Relaxed point defects in Ba2HfTiO6 (Fm-3m)

Each is one defect in a periodic cell, named by the atoms that it adds and removes. Nearby atoms may have rearranged, and its site needn't be the most stable one. Unless it was free, the lattice is the bulk crystal's, which may come from another functional.

One O vacancy (Ba12Hf6O35Ti6, net moment 2 μB), relaxed in r2SCAN+U:
59
Lattice="8.1674 -4.0837 4.0837 -4.0837 4.0837 8.1674 -16.3348 4.0837 20.4185" pbc="T T T"
O 0.084 0.001 1.991
O 4.067 -1.988 4.08
Hf 0.009 0 4.074
Ba -2.036 2.011 6.107
O 0.006 0.003 6.177
O 4.09 -2.095 8.17
O -1.987 -0.031 8.165
Ti -0.007 -0.016 8.174
O 1.998 0.023 8.19
O -4.073 2.018 8.168
Ba 2.049 -2.042 10.221
O -0.014 0.006 10.159
Ba -2.034 2.026 10.214
Ba -6.107 2.055 10.183
Ti -4.026 0.003 12.25
Ti 4.048 0 12.25
O -4.087 1.987 12.239
O -8.225 2.067 12.243
O -6.175 4.062 12.23
O -2.11 0.001 12.25
Hf 0.011 0.005 12.251
O 2.029 0 12.25
O -4.084 0.026 14.234
O -8.165 4.06 14.235
O -0.015 0.001 14.346
Ba -6.116 2.058 14.302
Ba -2.037 2.059 14.301
Hf -4.081 -0.003 16.33
O -1.983 0.035 16.336
Ti -0.014 0.007 16.329
O -8.18 1.969 16.331
O -4.073 2.122 16.336
Hf -8.166 4.087 16.338
O -10.276 4.067 16.352
O -12.307 4.082 18.349
O -4.082 0.025 18.432
Ba -10.201 2.023 18.365
Ba -6.125 2.033 18.368
O -8.17 4.061 18.436
O -6.076 -0.003 20.395
Ti -4.093 0.009 20.412
O -4.102 1.986 20.429
O -8.167 2.095 20.429
Hf -12.129 4.082 20.417
O -10.162 4.084 20.419
Ba -10.192 2.031 22.485
Ba -6.119 2.06 22.453
O -12.307 4.082 22.481
Ba -14.293 6.152 22.478
O -8.15 2.067 24.5
O -14.246 4.084 24.524
Ti -12.255 4.09 24.506
O -10.27 4.101 24.481
O -16.35 6.171 24.499
Ba -10.203 2.047 26.533
O -12.247 4.081 26.493
Hf -12.24 4.088 28.594
O -16.39 6.104 28.584
O -12.164 4.081 30.678
